Relaxed structures from a DFT study of an O vacancy in amorphous InGaZnO4 of low density (5.24 g/cm³)

They can include metastable forms and reference structures, such as a clean host or a free molecule. Learned potentials proposed many of the starting structures, and made any amorphous part.

A periodic cell (Ga24In24O95Zn24, charge +2), relaxed in r2SCAN:
167
Lattice="13.3354 0 0 0 13.3354 0 0 0 13.3354" pbc="T T T"
Ga 10.992 1.247 0.216
O 6.226 8.899 0.207
In 12.916 9.697 0.427
O 9.247 1.835 0.45
O 4.403 11.223 0.549
O 6.62 0.53 0.584
O 4.511 3.338 0.565
In 1.066 6.58 0.637
Zn 7.423 7.308 0.585
Ga 8.908 3.635 0.708
Ga 5.542 4.889 0.687
O 3.082 6.931 0.73
Zn 4.959 12.973 0.775
Zn 0.018 3.388 0.965
O 10.92 9.927 0.969
Zn 5.925 2.23 1.24
O 7.108 3.881 1.181
Ga 1.973 0.925 1.301
O 8.712 12.338 1.482
O 1.688 2.7 1.552
O 11.504 0.197 1.679
O 0.022 8.07 1.678
In 5.684 10.058 1.804
O 3.664 0.549 1.861
In 10.621 11.658 1.971
O 12.075 2.847 2.338
In 3.306 3.789 2.251
O 9.434 4.219 2.39
O 4.855 5.288 2.388
O 7.83 6.726 2.362
O 4.125 8.878 2.497
O 13.152 10.676 2.499
O 0.794 0.252 2.612
In 7.454 0.059 2.694
O 1.846 5.397 2.671
In 3.595 6.867 2.85
Ga 12.51 1.155 2.891
Zn 7.612 4.888 2.968
O 5.885 11.916 2.981
O 5.986 1.498 3.171
Ga 10.977 4.052 3.297
Ga 13.332 8.956 3.3
O 7.129 9.434 3.27
O 2.708 11.514 3.429
Ga 0.903 11.889 3.362
O 12.212 5.426 3.569
Ga 7.751 7.783 3.846
Ga 3.154 9.766 3.768
In 4.224 13.047 3.788
Ga 0.627 4.903 3.958
O 10.417 11.372 4.018
O 1.648 8.778 4.083
O 3.914 3.147 4.199
Ga 5.713 2.737 4.547
O 12.008 0.986 4.613
O 6.826 4.171 4.593
O 8.232 0.309 4.686
O 0.675 3.196 4.675
O 12.184 8.525 4.652
Zn 10.586 9.62 4.845
In 6.541 10.655 4.814
O 10.688 3.475 5.006
O 3.54 6.939 4.96
O 6.614 6.925 5.035
O 9.205 8.229 4.956
Zn 12.155 6.613 5.122
O 4.451 9.882 5.052
O 0.332 11.861 5.123
O 2.917 0.452 5.187
Ga 9.553 12.429 5.246
In 2.439 2.398 5.411
Zn 12.291 2.665 5.619
O 0.689 5.853 5.579
Zn 1.836 7.521 5.647
O 5.513 12.327 5.725
Ga 12.479 13.075 5.837
O 8.208 11.405 5.963
Ga 6.916 0.177 6.094
O 5.875 1.753 6.106
Ga 6.968 5.333 6.091
O 8.825 5.578 6.08
In 5.055 7.858 6.08
Zn 1.803 12.644 6.232
Zn 9.522 3.826 6.409
Ga 9.547 7.176 6.462
O 10.814 12.779 6.567
O 6.426 9.531 6.68
O 11.333 6.82 6.911
O 10.547 9.832 6.914
In 4.532 10.719 7.018
O 0.351 0.393 7.071
Zn 0.746 4.502 7.064
O 0.983 8.357 7.185
O 1.995 2.935 7.363
O 7.287 3.967 7.443
In 8.374 9.915 7.416
O 12.631 3.004 7.493
O 5.851 6.287 7.507
In 12.244 8.658 7.512
O 3.841 8.769 7.555
O 2.616 11.587 7.575
O 7.515 0.343 7.853
O 8.735 7.934 7.937
Zn 11.218 11.441 7.885
Zn 1.48 10.105 8.087
In 6.113 2.24 8.204
O 9.789 3.196 8.208
Ga 0.694 1.74 8.283
O 12.891 10.502 8.421
Zn 4.458 5.441 8.682
O 0.674 5.455 8.676
O 4.63 3.609 8.773
Zn 3.249 2.472 8.963
Ga 8.323 4.083 9.028
Zn 12.14 5.826 9.005
In 7.192 7.058 8.954
In 1.552 7.257 8.982
Ga 11.579 2.872 9.083
O 4.796 11.046 9.08
O 5.08 0.561 9.181
In 8.925 1.179 9.162
O 7.958 10.826 9.237
O 2.172 1.016 9.29
In 3.352 12.671 9.309
O 12.616 7.688 9.442
O 10.882 1.208 9.563
O 3.499 6.749 9.561
In 4.222 8.792 9.62
In 6.431 12.327 9.637
O 7.543 2.589 9.78
O 2.016 9.196 9.771
O 10.787 11.664 9.763
O 13.269 2.259 9.911
O 8.314 5.651 9.944
O 11.387 4.433 10.039
O 6.233 8.372 10.155
Zn 12.52 10.718 10.344
Ga 9.15 11.488 10.476
O 8.206 13.139 10.716
Zn 11.566 13.267 10.784
O 13.321 12.444 10.914
Ga 12.379 7.81 11.277
O 3.054 12.003 11.289
O 6.043 11.31 11.518
Zn 0.322 1.58 11.606
Zn 9.204 6.233 11.637
Zn 1.922 9.143 11.734
In 7.124 9.458 11.709
O 11.848 9.531 11.748
O 11.148 6.616 11.774
O 3.906 9.115 11.784
In 11.627 4.574 12.12
O 8.802 10.732 12.086
Ga 4.347 10.912 12.096
Ga 1.38 12.222 12.082
O 0.644 7.765 12.213
O 8.598 7.945 12.399
O 10.528 13.197 12.417
O 9.595 4.564 12.649
Zn 10.004 9.304 12.741
O 12.23 2.429 12.792
O 1.361 0.546 12.917
O 1.211 10.591 12.883
In 8.427 13.247 12.896
O 5.952 6.29 13.003
Zn 4.555 7.686 13.061
O 13.271 4.994 13.334

A periodic cell (Ga24In24O95Zn24, charge +2), relaxed in HSE06:
167
Lattice="13.3354 0 0 0 13.3354 0 0 0 13.3354" pbc="T T T"
O 13.274 4.992 0.037
Ga 10.987 1.259 0.228
O 6.227 8.9 0.224
O 9.249 1.879 0.447
In 12.9 9.815 0.438
O 4.431 11.233 0.528
O 6.588 0.571 0.554
O 4.502 3.362 0.578
In 1.083 6.599 0.555
Zn 7.417 7.3 0.601
Ga 8.904 3.668 0.739
Ga 5.527 4.908 0.699
O 3.077 6.932 0.742
Zn 4.941 12.994 0.78
O 10.909 10.002 0.944
Zn 0.038 3.39 1.008
Zn 5.937 2.269 1.235
O 7.107 3.919 1.187
Ga 1.972 0.922 1.317
O 8.65 12.399 1.447
O 0.04 8.11 1.55
O 1.71 2.694 1.567
O 11.463 0.19 1.683
In 5.657 10.059 1.804
O 3.649 0.523 1.897
In 10.514 11.688 1.957
O 12.065 2.826 2.341
In 3.31 3.799 2.267
O 9.437 4.221 2.42
O 4.842 5.305 2.393
O 7.822 6.738 2.385
O 4.118 8.874 2.505
O 13.201 10.669 2.469
O 0.765 0.24 2.594
In 7.411 0.074 2.701
O 1.873 5.384 2.705
Ga 12.482 1.132 2.893
In 3.577 6.867 2.859
Zn 7.613 4.902 2.993
O 5.858 11.933 2.978
O 6.021 1.556 3.153
Ga 0.016 8.932 3.21
Ga 10.993 4.048 3.303
O 7.084 9.45 3.273
O 2.691 11.489 3.44
Ga 0.898 11.889 3.362
O 12.24 5.409 3.536
Ga 3.14 9.743 3.777
In 4.186 13 3.803
Ga 7.72 7.806 3.852
Ga 0.643 4.899 3.974
O 1.64 8.732 4.038
O 10.388 11.379 3.99
O 3.912 3.15 4.205
O 12.156 8.515 4.496
O 12.008 0.985 4.62
Ga 5.711 2.752 4.55
O 6.81 4.192 4.615
O 8.21 0.292 4.679
O 0.695 3.196 4.69
Zn 10.6 9.615 4.825
In 6.519 10.665 4.817
O 9.173 8.258 4.942
O 10.724 3.499 5.019
O 3.542 6.974 4.964
Zn 12.149 6.642 5.052
O 6.614 6.935 5.06
O 4.428 9.901 5.059
O 0.324 11.867 5.113
O 2.9 0.451 5.181
Ga 9.536 12.417 5.239
In 2.45 2.396 5.411
Zn 12.316 2.661 5.626
O 0.678 5.848 5.587
Zn 1.815 7.516 5.643
O 5.507 12.334 5.723
Ga 12.464 13.064 5.832
O 8.201 11.38 5.933
Ga 6.895 0.202 6.085
O 5.853 1.768 6.108
Ga 6.966 5.335 6.118
O 8.812 5.592 6.138
In 5.057 7.86 6.09
Zn 1.788 12.646 6.24
Zn 9.591 3.878 6.436
Ga 9.533 7.21 6.436
O 10.81 12.735 6.55
O 6.412 9.543 6.666
O 11.316 6.882 6.797
O 10.557 9.809 6.905
In 4.521 10.709 7.02
O 0.328 0.382 7.069
Zn 0.744 4.508 7.08
O 0.971 8.341 7.2
O 1.986 2.919 7.353
In 8.365 9.92 7.389
O 12.633 3.005 7.513
O 7.249 3.974 7.476
O 5.865 6.302 7.528
In 12.226 8.609 7.564
O 3.862 8.764 7.563
O 2.612 11.584 7.575
O 7.516 0.389 7.827
O 8.726 7.958 7.923
Zn 11.207 11.405 7.892
Zn 1.464 10.101 8.089
In 6.102 2.241 8.216
O 9.792 3.227 8.232
Ga 0.69 1.718 8.279
O 12.872 10.455 8.451
O 0.784 5.434 8.718
Zn 4.491 5.44 8.71
O 4.628 3.602 8.806
Zn 3.216 2.502 8.965
Ga 8.307 4.085 9.03
In 7.217 7.067 8.953
In 1.592 7.27 8.998
Ga 11.57 2.829 9.093
O 4.792 11.048 9.066
O 5.101 0.54 9.183
In 8.894 1.179 9.164
Zn 12.303 5.722 9.233
O 7.975 10.905 9.161
O 2.185 1.004 9.263
In 3.368 12.674 9.296
O 12.629 7.631 9.447
O 10.846 1.174 9.523
O 3.531 6.764 9.572
In 4.249 8.793 9.618
In 6.424 12.309 9.641
O 7.539 2.589 9.788
O 2.046 9.204 9.755
O 10.78 11.644 9.777
O 13.252 2.18 9.91
O 8.315 5.654 9.943
O 11.433 4.341 10.126
O 6.264 8.387 10.142
Zn 12.511 10.725 10.366
Ga 9.131 11.487 10.465
O 8.191 13.137 10.73
Zn 11.531 13.262 10.779
O 13.294 12.448 10.966
Ga 12.43 7.784 11.289
O 3.068 12.004 11.273
O 6.056 11.272 11.493
Zn 0.329 1.574 11.63
Zn 9.229 6.227 11.632
O 11.191 6.581 11.741
Zn 1.935 9.129 11.717
In 7.126 9.422 11.735
O 3.923 9.118 11.774
O 11.907 9.489 11.779
O 0.763 7.623 12.045
O 8.816 10.641 12.017
Ga 4.362 10.91 12.08
Ga 1.401 12.225 12.069
In 11.628 4.555 12.191
O 8.609 7.91 12.431
O 10.484 13.243 12.412
O 9.614 4.589 12.695
Zn 10.02 9.273 12.735
O 12.246 2.419 12.821
O 1.214 10.582 12.844
In 8.396 0.032 12.884
O 1.397 0.535 12.923
O 5.942 6.294 13.007
Zn 4.546 7.682 13.057

A periodic cell (Ga24In24O95Zn24, charge +2), relaxed in r2SCAN:
167
Lattice="13.3354 0 0 0 13.3354 0 0 0 13.3354" pbc="T T T"
O 13.284 5.014 0.099
Ga 11.061 1.244 0.229
O 6.2 8.938 0.164
In 12.807 9.731 0.262
O 4.603 3.347 0.417
O 6.653 0.551 0.522
O 9.314 1.851 0.509
In 1.109 6.633 0.535
O 4.399 11.334 0.524
Ga 5.582 4.932 0.552
Zn 7.386 7.346 0.551
O 3.117 6.953 0.658
Ga 8.971 3.65 0.754
O 10.833 9.946 0.822
Zn 4.981 13.068 0.9
Zn 6.072 2.309 1.127
O 7.171 3.996 1.085
Zn 0.019 3.483 1.178
O 1.738 2.648 1.35
Ga 2 0.821 1.477
O 0.02 8.142 1.496
O 8.745 12.355 1.488
O 11.516 0.17 1.696
In 5.616 10.097 1.747
In 10.642 11.602 1.986
O 3.695 0.552 2.071
In 3.359 3.772 2.067
O 4.893 5.291 2.268
O 7.735 6.76 2.338
O 11.985 2.862 2.361
O 12.89 10.733 2.376
O 9.427 4.262 2.457
O 4.082 8.895 2.479
O 1.923 5.372 2.606
In 7.503 0.123 2.681
O 0.733 0.349 2.775
In 3.65 6.858 2.768
Ga 12.403 1.185 2.947
Zn 7.54 4.918 2.947
O 5.899 11.987 2.925
O 6.299 1.749 3.018
O 2.429 11.438 3.01
Ga 13.167 8.976 3.128
O 6.969 9.442 3.243
Ga 11.004 4.147 3.315
Ga 0.687 11.88 3.262
O 12.294 5.498 3.386
Ga 2.96 9.764 3.615
Ga 7.594 7.801 3.829
In 4.064 12.628 3.846
Ga 0.671 4.932 3.879
O 3.946 3.114 3.999
O 1.445 8.842 4.006
O 10.407 11.392 4.04
O 11.987 8.498 4.393
Ga 5.727 2.74 4.458
O 0.677 3.163 4.45
O 6.751 4.228 4.577
O 8.2 0.305 4.733
O 11.882 1.069 4.675
O 4.141 10.532 4.814
In 6.512 10.743 4.755
O 3.475 7.176 4.852
O 9.013 8.317 4.926
Zn 10.494 9.617 4.875
Zn 12.075 6.636 4.96
O 6.495 6.909 5.036
O 0.161 11.8 5.036
In 2.453 2.26 5.07
O 10.968 3.753 5.11
O 2.859 0.289 5.15
Ga 9.485 12.401 5.264
O 0.689 5.859 5.509
Zn 12.462 2.712 5.645
Zn 1.738 7.622 5.561
O 5.567 12.392 5.776
Ga 12.345 13.041 5.779
O 8.206 11.28 5.909
Ga 6.874 0.31 6.118
O 5.812 1.845 6.089
Ga 6.864 5.3 6.11
O 8.694 5.625 6.054
Zn 1.662 12.509 6.116
In 4.982 7.782 6.163
Ga 9.4 7.256 6.395
Zn 9.84 4.223 6.481
O 6.229 9.554 6.518
O 11.179 6.835 6.648
O 10.739 12.718 6.597
O 0.296 0.355 6.927
Zn 1.079 4.62 6.939
In 4.415 10.8 6.913
O 2.072 2.926 6.966
O 10.441 9.673 6.952
O 0.904 8.322 7.143
In 8.202 9.857 7.392
O 7.122 4.009 7.527
O 5.658 6.228 7.525
O 3.728 8.853 7.451
O 12.809 2.948 7.645
In 12.141 8.433 7.617
O 2.485 11.615 7.559
Zn 11.116 11.294 7.847
O 7.465 0.407 7.886
Ga 0.961 1.745 7.875
O 8.495 7.881 7.887
Zn 1.344 10.112 8.027
In 5.928 2.31 8.258
O 9.887 3.606 8.287
O 12.761 10.367 8.403
O 1.588 5.271 8.642
Zn 4.157 5.379 8.84
Ga 11.506 3.04 8.988
O 4.45 3.562 9.039
Ga 8.215 4.126 9.027
In 7.001 6.977 8.987
In 1.583 7.339 8.975
O 4.726 11.14 8.971
O 1.989 1.114 9.243
In 8.921 1.15 9.22
O 7.901 10.909 9.151
In 3.227 12.75 9.24
O 4.973 0.625 9.261
O 12.822 7.479 9.368
O 10.928 1.375 9.549
O 3.556 6.94 9.639
In 4.195 8.974 9.555
In 6.361 12.385 9.602
O 2.013 9.329 9.708
O 10.746 11.762 9.714
O 7.558 2.581 9.752
Zn 3.115 2.599 9.9
O 8.191 5.653 10.005
Zn 0.822 4.345 10.079
O 6.206 8.5 10.051
O 12.301 3.995 10.304
Zn 12.451 10.696 10.311
Ga 9.109 11.506 10.406
Zn 11.623 0.005 10.74
O 8.184 13.155 10.716
O 13.279 12.381 10.857
Ga 12.403 7.64 11.128
O 1.839 3.214 11.179
O 3.003 12.096 11.237
O 5.99 11.336 11.444
Zn 9.191 6.207 11.635
O 11.812 9.371 11.613
O 11.143 6.493 11.681
Zn 1.891 9.137 11.655
In 7.075 9.491 11.663
O 3.875 9.217 11.753
O 0.715 7.622 12.012
O 8.781 10.716 11.998
Ga 1.319 12.234 12.042
Ga 4.296 11.02 12.073
In 11.662 4.524 12.223
Zn 0.9 2.084 12.306
O 8.553 7.923 12.344
O 10.548 13.279 12.358
O 9.627 4.515 12.632
Zn 9.965 9.251 12.612
O 1.151 10.564 12.789
O 12.345 2.428 12.91
O 5.946 6.349 12.878
Zn 4.537 7.732 12.933
In 8.471 13.271 12.902
O 1.389 0.387 13.121

A periodic cell (Ga24In24O95Zn24, charge +2), relaxed in HSE06:
167
Lattice="13.3354 0 0 0 13.3354 0 0 0 13.3354" pbc="T T T"
O 13.272 5.024 0.11
Ga 11.059 1.261 0.228
O 6.193 8.932 0.182
In 12.793 9.785 0.272
O 6.628 0.58 0.508
O 9.318 1.89 0.493
O 4.592 3.361 0.452
In 1.087 6.653 0.487
O 4.43 11.319 0.508
Ga 5.567 4.939 0.583
Zn 7.377 7.334 0.568
O 3.073 6.977 0.686
Ga 8.971 3.682 0.762
O 10.823 10.002 0.798
Zn 4.968 13.066 0.872
Zn 6.074 2.33 1.142
O 7.172 4.018 1.097
Zn 0.029 3.488 1.182
O 1.746 2.65 1.376
O 13.334 8.154 1.442
Ga 2.001 0.828 1.468
O 8.712 12.412 1.469
O 11.488 0.174 1.688
In 5.608 10.086 1.756
In 10.583 11.63 1.963
O 3.688 0.53 2.058
In 3.353 3.78 2.098
O 4.862 5.312 2.279
O 12.003 2.852 2.373
O 7.738 6.767 2.362
O 12.909 10.72 2.361
O 9.442 4.264 2.465
O 4.091 8.89 2.499
O 1.933 5.353 2.649
In 7.469 0.122 2.695
O 0.716 0.324 2.731
In 3.615 6.863 2.782
Ga 12.399 1.166 2.935
O 5.885 11.987 2.935
O 6.316 1.767 3.028
Zn 7.564 4.924 2.966
O 2.431 11.421 3.002
Ga 13.18 8.965 3.091
Ga 0.693 11.868 3.246
Ga 11.013 4.124 3.326
O 6.954 9.45 3.258
O 12.297 5.471 3.412
Ga 2.965 9.759 3.624
Ga 7.591 7.813 3.843
In 4.042 12.619 3.825
Ga 0.674 4.922 3.907
O 3.956 3.107 4.013
O 1.456 8.809 3.965
O 10.392 11.392 4.002
O 11.993 8.499 4.346
Ga 5.738 2.749 4.472
O 0.696 3.163 4.495
O 6.762 4.236 4.596
O 8.192 0.289 4.731
O 11.9 1.045 4.662
O 4.121 10.559 4.825
In 6.5 10.755 4.758
O 3.491 7.201 4.861
O 9.028 8.301 4.919
Zn 10.501 9.612 4.854
Zn 12.086 6.657 4.95
O 0.188 11.799 5.02
O 2.861 0.304 5.117
In 2.476 2.274 5.1
O 10.952 3.708 5.111
O 6.514 6.912 5.062
Ga 9.491 12.394 5.245
O 0.696 5.864 5.518
Zn 12.461 2.684 5.65
Zn 1.739 7.625 5.559
O 5.583 12.384 5.801
Ga 12.366 13.025 5.765
O 8.224 11.254 5.866
Ga 6.873 0.317 6.123
O 5.812 1.847 6.094
Ga 6.877 5.302 6.13
O 8.7 5.637 6.138
Zn 1.686 12.519 6.108
In 5 7.78 6.169
Ga 9.415 7.276 6.407
Zn 9.84 4.212 6.479
O 6.234 9.559 6.503
O 11.193 6.867 6.639
O 10.759 12.691 6.564
O 0.311 0.359 6.904
O 10.455 9.675 6.938
In 4.425 10.794 6.92
O 2.07 2.924 6.984
Zn 1.075 4.621 6.953
O 0.912 8.331 7.146
In 8.203 9.879 7.371
O 7.109 3.999 7.538
O 5.692 6.243 7.543
O 3.766 8.853 7.454
In 12.152 8.45 7.614
O 2.498 11.62 7.557
O 12.8 2.912 7.665
O 7.471 0.447 7.882
Ga 0.962 1.733 7.879
O 8.511 7.925 7.89
Zn 11.11 11.294 7.852
Zn 1.348 10.119 8.038
In 5.937 2.301 8.269
O 9.887 3.615 8.295
O 12.762 10.373 8.409
O 1.526 5.287 8.656
Zn 4.211 5.378 8.843
Ga 11.49 3.022 8.996
O 4.46 3.551 9.04
Ga 8.214 4.127 9.021
In 7.039 7.006 8.981
In 1.572 7.338 8.978
O 4.721 11.13 8.97
O 7.906 10.976 9.088
O 2.009 1.098 9.228
In 8.891 1.148 9.245
In 3.242 12.741 9.238
O 4.989 0.604 9.263
O 12.815 7.506 9.355
O 10.89 1.362 9.542
O 3.547 6.929 9.61
In 4.197 8.95 9.552
In 6.347 12.363 9.614
O 2.027 9.314 9.698
O 10.728 11.747 9.721
O 7.558 2.594 9.766
Zn 3.121 2.593 9.906
O 8.195 5.661 9.986
Zn 0.797 4.346 10.092
O 6.212 8.496 10.051
O 12.281 3.958 10.326
Zn 12.435 10.698 10.316
Ga 9.084 11.5 10.398
O 8.167 13.148 10.739
Zn 11.589 13.329 10.741
O 13.256 12.385 10.886
Ga 12.415 7.637 11.116
O 1.831 3.205 11.166
O 3.005 12.08 11.228
O 5.991 11.297 11.429
Zn 9.203 6.203 11.623
Zn 1.885 9.13 11.644
O 11.84 9.357 11.633
O 11.159 6.485 11.656
O 3.874 9.202 11.747
In 7.063 9.451 11.687
O 0.754 7.564 11.936
O 8.779 10.624 11.929
Ga 1.323 12.233 12.033
Ga 4.299 10.998 12.061
In 11.666 4.532 12.228
Zn 0.895 2.074 12.293
O 8.55 7.89 12.374
O 10.513 13.314 12.359
O 9.646 4.532 12.65
Zn 9.973 9.224 12.606
O 1.139 10.561 12.769
In 8.453 0.041 12.906
O 12.352 2.432 12.923
O 5.92 6.346 12.902
Zn 4.514 7.723 12.954
O 1.42 0.388 13.105

A periodic cell (Ga24In24O95Zn24, charge +2), relaxed in r2SCAN:
167
Lattice="13.3354 0 0 0 13.3354 0 0 0 13.3354" pbc="T T T"
Ga 10.978 1.262 0.206
O 6.241 8.934 0.191
O 9.237 1.862 0.448
In 12.862 9.773 0.404
O 6.604 0.56 0.503
O 4.552 3.377 0.499
O 4.448 11.276 0.541
Ga 5.554 4.944 0.632
In 1.097 6.601 0.552
Zn 7.424 7.333 0.568
Ga 8.96 3.677 0.685
O 3.097 6.995 0.71
Zn 0.065 3.361 0.944
O 10.856 9.944 0.907
Zn 4.95 13.043 0.887
Zn 6.043 2.317 1.11
O 7.164 4.001 1.087
Ga 1.982 0.889 1.369
O 8.665 12.348 1.455
O 1.728 2.68 1.554
O 0.009 8.092 1.56
O 11.436 0.215 1.69
In 5.697 10.091 1.787
In 10.568 11.656 1.948
O 3.651 0.525 2.018
In 3.363 3.765 2.211
O 12.088 2.874 2.312
O 9.474 4.273 2.369
O 4.89 5.303 2.351
O 7.823 6.775 2.353
O 4.18 8.883 2.54
O 12.988 10.656 2.483
O 0.713 0.261 2.614
In 7.47 0.154 2.659
O 1.923 5.394 2.655
In 3.624 6.87 2.82
Ga 12.448 1.179 2.889
Zn 7.63 4.921 2.93
O 5.892 11.996 2.948
O 6.239 1.759 3.018
O 2.489 11.426 3.112
Ga 13.264 8.905 3.222
Ga 11.031 4.117 3.259
O 7.105 9.467 3.27
Ga 0.74 11.88 3.326
O 12.298 5.463 3.519
Ga 3.045 9.757 3.668
Ga 7.739 7.819 3.845
Ga 0.7 4.907 3.934
In 4.064 12.69 3.867
O 1.584 8.72 4.004
O 10.431 11.393 4.002
O 3.952 3.153 4.167
Ga 5.764 2.785 4.473
O 11.976 1.031 4.624
O 6.863 4.23 4.573
O 12.146 8.49 4.599
O 8.245 0.325 4.677
O 0.744 3.2 4.661
Zn 10.588 9.639 4.83
In 6.539 10.763 4.757
O 3.58 7.101 4.929
O 4.238 10.48 4.867
O 10.797 3.585 4.99
O 9.198 8.252 4.953
Zn 12.2 6.591 5.122
O 6.652 6.932 5.061
O 0.257 11.867 5.112
O 2.86 0.356 5.184
Ga 9.546 12.434 5.227
In 2.503 2.338 5.36
Zn 12.366 2.704 5.603
O 0.747 5.854 5.562
Zn 1.842 7.556 5.633
O 5.588 12.411 5.775
Ga 12.428 13.106 5.839
O 8.245 11.343 5.893
Ga 6.931 0.298 6.07
O 5.886 1.848 6.069
Ga 7.019 5.326 6.092
O 8.868 5.578 6.1
In 5.102 7.805 6.149
Zn 1.71 12.623 6.265
Zn 9.653 3.871 6.412
Ga 9.567 7.192 6.445
O 6.34 9.561 6.532
O 10.774 12.787 6.574
O 11.353 6.809 6.909
O 10.551 9.813 6.901
Zn 0.839 4.488 7.04
In 4.502 10.789 6.95
O 0.29 0.381 7.102
O 0.984 8.368 7.174
O 2.037 2.886 7.318
In 8.328 9.891 7.343
O 12.67 3.021 7.491
O 7.285 4.005 7.474
O 5.861 6.285 7.532
In 12.251 8.671 7.5
O 3.833 8.833 7.468
O 2.59 11.609 7.59
O 7.535 0.414 7.826
O 8.689 7.937 7.894
Zn 11.202 11.431 7.87
Zn 1.475 10.113 8.07
In 6.13 2.282 8.201
O 9.826 3.213 8.195
Ga 0.707 1.742 8.278
O 12.891 10.517 8.411
O 0.707 5.466 8.634
Zn 4.451 5.442 8.71
O 4.631 3.619 8.806
Zn 12.153 5.829 8.891
Zn 3.269 2.452 8.954
Ga 8.363 4.093 9.023
In 7.208 7.033 8.987
In 1.542 7.274 9.008
O 4.805 11.067 9.022
O 5.078 0.586 9.144
In 8.952 1.196 9.146
Ga 11.62 2.887 9.089
O 7.962 10.874 9.133
O 2.173 1.014 9.29
In 3.357 12.678 9.304
O 12.613 7.685 9.406
O 3.523 6.812 9.51
O 10.902 1.235 9.574
In 4.228 8.859 9.563
In 6.438 12.355 9.583
O 2.035 9.227 9.745
O 7.576 2.607 9.779
O 10.798 11.676 9.752
O 13.298 2.268 9.919
O 8.373 5.658 9.944
O 11.433 4.47 10.008
O 6.239 8.416 10.094
Zn 12.537 10.742 10.331
Ga 9.14 11.488 10.412
O 8.213 13.143 10.675
Zn 11.556 13.273 10.79
O 13.321 12.467 10.949
Ga 12.427 7.795 11.245
O 3.061 12.011 11.281
O 6.062 11.325 11.461
Zn 0.343 1.549 11.612
Zn 9.258 6.23 11.643
Zn 1.947 9.153 11.717
In 7.117 9.463 11.68
O 11.898 9.518 11.726
O 11.192 6.639 11.814
O 3.933 9.164 11.751
O 0.758 7.656 12.036
O 8.812 10.701 12.005
In 11.695 4.585 12.086
Ga 4.381 10.959 12.092
Ga 1.4 12.223 12.1
O 8.59 7.931 12.36
O 10.506 13.208 12.414
O 9.667 4.552 12.606
Zn 10.005 9.275 12.671
O 12.25 2.413 12.785
O 5.949 6.347 12.946
O 1.209 10.576 12.871
In 8.404 13.266 12.86
O 1.391 0.529 12.958
Zn 4.56 7.735 13.02
O 13.332 4.972 13.312
